Relaxed point defects in CsNa2BO3 (Pmmn)

Each is one defect in a periodic cell, named by the atoms that it adds and removes. Nearby atoms may have rearranged, and its site needn't be the most stable one. Unless it was free, the lattice is the bulk crystal's, which may come from another functional.

F in place of one O atom (B8Cs8FNa16O23, charge +1), loosely relaxed in r2SCAN:
56
Lattice="-5.7914 -6.2275 5.5763 5.7914 -6.2275 5.5763 -5.7914 6.2275 5.5763" pbc="T T T"
O 0.252 -1.557 1.946
Na -1.403 0.145 2.011
Na 1.445 -2.984 3.571
O -2.634 1.541 3.608
B -1.442 -4.678 4.347
B 4.335 -4.678 4.346
Cs -1.433 -1.557 4.849
O -4.346 -1.557 5.427
O 1.446 -1.557 5.428
O -4.345 4.67 5.406
O -1.441 -4.7 5.727
O 4.334 -4.701 5.727
Cs -4.346 -4.699 6.301
Cs 1.447 -4.617 6.301
Cs -4.344 1.584 6.301
B -4.345 -1.557 6.808
B 1.447 -1.557 6.81
B -4.345 4.67 6.791
O -3.15 -7.785 7.523
O 0.236 -7.782 7.512
O 2.658 -7.787 7.513
O -5.536 -1.557 7.55
O -3.153 -1.557 7.549
O 0.252 -1.557 7.541
Na -1.494 -6.083 7.589
Na -7.24 -3.229 7.56
Na -1.446 -3.229 7.56
Na -7.241 0.115 7.56
Na -1.448 0.114 7.561
Na -7.194 2.968 7.587
Na -4.344 -3.069 9.034
Na -4.345 -0.045 9.034
Na -4.346 -6.359 9.147
Na 1.447 -3.012 9.138
Na 1.447 -9.281 9.232
Na 1.446 -6.289 9.231
O -6.037 -4.657 9.192
O -2.655 -4.658 9.193
O -0.265 -4.686 9.184
O -6.036 1.542 9.193
O -2.654 1.543 9.193
O -8.425 1.571 9.184
B -7.234 -4.664 9.923
B -1.457 -4.664 9.923
Cs -1.466 -7.785 10.425
Cs -7.316 -1.557 10.391
Cs -1.373 -1.558 10.391
F -4.344 -1.558 11.044
O -7.233 -4.641 11.304
O -1.457 -4.642 11.303
Cs -4.345 -4.725 11.876
B -4.344 -1.557 12.544
O -3.149 -7.785 13.117
Na -7.285 -3.26 13.165
Na -4.343 -6.331 14.712
O -6.056 -4.655 14.76

F in place of one O atom (B8Cs8FNa16O23, charge -1), relaxed in r2SCAN:
56
Lattice="-5.7914 -6.2275 5.5763 5.7914 -6.2275 5.5763 -5.7914 6.2275 5.5763" pbc="T T T"
O 0.249 -1.601 1.946
Na -1.728 0.077 2.013
Na 1.448 -2.94 3.578
O -2.643 1.758 3.662
B -1.44 -4.734 4.366
B 4.341 -4.739 4.367
Cs -1.45 -1.579 4.805
O -4.343 -1.492 5.352
O -1.428 -4.685 5.745
O 4.333 -4.686 5.746
O -1.449 1.469 5.733
Cs 1.455 -4.433 6.192
Cs -4.335 -4.791 6.253
Cs -4.352 1.638 6.388
B -4.342 -1.554 6.724
B -4.345 4.646 6.794
B 1.424 -7.456 7.447
O -5.542 -1.582 7.447
O -3.139 -1.589 7.445
O -3.151 -7.839 7.526
O 0.262 -1.542 7.491
Na -1.14 -6.155 7.591
Na -7.257 -3.232 7.57
Na -1.417 -3.24 7.573
Na -7.273 0.064 7.569
Na -1.408 0.054 7.564
Na -7.241 2.9 7.616
O 0.232 -8.171 7.66
O 2.646 -8.121 7.677
Na -4.338 -3.182 8.837
Na -4.342 -6.314 9.136
Na 1.452 -2.908 9.109
Na -4.34 -0.13 9.055
Na 1.446 -9.341 9.205
O -6.072 -4.727 9.165
O -2.603 -4.73 9.162
O -8.426 1.396 9.233
O -6.046 1.538 9.185
O -2.639 1.533 9.19
O -0.242 -4.467 9.254
Na 1.468 -6.013 9.378
B -7.24 -4.654 9.932
B -1.441 -4.652 9.938
Cs -1.444 -7.804 10.374
F -4.337 -1.807 10.383
Cs -7.134 -1.588 10.503
Cs -1.546 -1.592 10.496
O -4.343 -7.618 10.954
O -10.134 -1.545 10.99
O -1.452 -4.748 11.317
Cs -4.343 -4.426 11.846
B -4.341 -7.701 12.328
O -3.152 -7.765 13.066
Na -7.254 -3.352 13.182
Na -4.342 -6.384 14.669
O -6.05 -4.842 14.808

F in place of one O atom (B8Cs8FNa16O23, atomic moments summing to 0.5 μB), relaxed in r2SCAN:
56
Lattice="-5.7914 -6.2275 5.5763 5.7914 -6.2275 5.5763 -5.7914 6.2275 5.5763" pbc="T T T"
O 0.254 -1.574 1.946
Na -1.499 0.093 2.014
Na 1.449 -2.954 3.569
O -2.646 1.613 3.619
B -1.451 1.552 4.345
B -1.441 -4.717 4.354
B 4.341 -4.719 4.355
Cs -1.429 -1.582 4.835
O -4.342 -1.543 5.359
O -4.341 4.664 5.407
O -1.436 -4.718 5.735
O 4.339 -4.714 5.737
O -1.454 1.519 5.726
Cs 1.454 -4.536 6.219
Cs -4.34 -4.744 6.275
Cs -4.344 1.614 6.361
B -4.341 -1.565 6.736
B -4.342 4.66 6.788
B 1.439 -7.54 7.352
O -3.149 -7.802 7.524
O -5.539 -1.575 7.463
O -3.142 -1.58 7.462
O 0.259 -1.563 7.518
Na -1.391 -6.136 7.59
Na -7.254 -3.245 7.565
Na -1.424 -3.245 7.563
Na -7.264 0.074 7.56
Na -1.42 0.071 7.562
Na -7.203 2.921 7.603
O 0.218 -8.01 7.668
O 2.671 -7.983 7.676
Na -4.342 -3.102 8.93
Na -4.342 -0.104 9.034
Na 1.451 -2.966 9.122
Na 1.449 -9.342 9.22
Na -4.343 -6.323 9.151
O -6.059 -4.698 9.175
O -2.623 -4.699 9.171
O -0.243 -4.619 9.198
O -8.425 1.469 9.205
O -6.041 1.549 9.186
O -2.642 1.548 9.189
Na 1.455 -6.149 9.361
B -1.441 -4.675 9.921
Cs -1.465 -7.809 10.409
Cs -7.191 -1.586 10.438
Cs -1.489 -1.585 10.435
F -4.34 -1.689 10.527
O -4.342 -7.694 10.978
O -1.442 -4.703 11.302
Cs -4.343 -4.496 11.849
B -4.341 -7.747 12.356
O -3.15 -7.788 13.094
Na -7.277 -3.312 13.178
Na -4.342 -6.373 14.686
O -6.05 -4.765 14.781
